Relaxed structures: Fm-3m Pd(100) on Fd-3m Si(100)

2 cells of Pd(100) on 1 of Si(100), with [010] along [011]; the film is strained by −1.5% and −1.5% in the plane and +2.3% along its normal. The learned potential PET-MAD placed the film on the substrate, for up to three pairs of terminations. DFT then relaxed up to 6 Å on each side of the interface, with the rest of the substrate held and the rest of the film rigid, and the same atoms of each slab alone.

The interface (H2Pd12Si17), relaxed in r2SCAN+rVV10:
31
Lattice="3.8403 0 0 0 3.8403 0 0 0 48" pbc="T T F"
H 1.923 1.659 6.838
H 1.915 3.691 7.987
Si 1.92 2.223 8.211
Si 3.839 1.895 9.502
Si 0 3.818 10.859
Si 1.92 0.002 12.215
Si 1.92 1.92 13.569
Si 0 1.92 14.927
Si 0 0 16.285
Si 1.92 0 17.643
Si 1.92 1.92 19
Si 0 1.92 20.358
Si 0 0 21.716
Si 1.92 0 23.074
Si 1.92 1.92 24.431
Si 0 1.919 25.793
Si 3.839 3.839 27.146
Si 1.919 3.837 28.492
Si 1.92 1.917 29.838
Pd 3.839 1.916 31.222
Pd 1.919 3.836 31.209
Pd 1.919 1.916 33.266
Pd 3.839 3.836 33.268
Pd 3.839 1.916 35.278
Pd 1.919 3.836 35.264
Pd 1.918 1.915 37.258
Pd 3.838 3.835 37.258
Pd 3.834 1.909 39.238
Pd 1.914 3.829 39.238
Pd 1.913 1.909 41.207
Pd 3.833 3.83 41.207

The strained slab of Fm-3m Pd(100) alone (Pd12), relaxed in r2SCAN+rVV10:
12
Lattice="3.8403 0 0 0 3.8403 0 0 0 23.04" pbc="T T F"
Pd 3.839 1.916 6.551
Pd 1.919 3.836 6.551
Pd 1.918 1.916 8.533
Pd 3.838 3.836 8.532
Pd 3.837 1.915 10.523
Pd 1.917 3.835 10.523
Pd 1.916 1.914 12.504
Pd 3.837 3.834 12.504
Pd 3.832 1.909 14.484
Pd 1.912 3.829 14.484
Pd 1.911 1.909 16.453
Pd 3.831 3.829 16.453
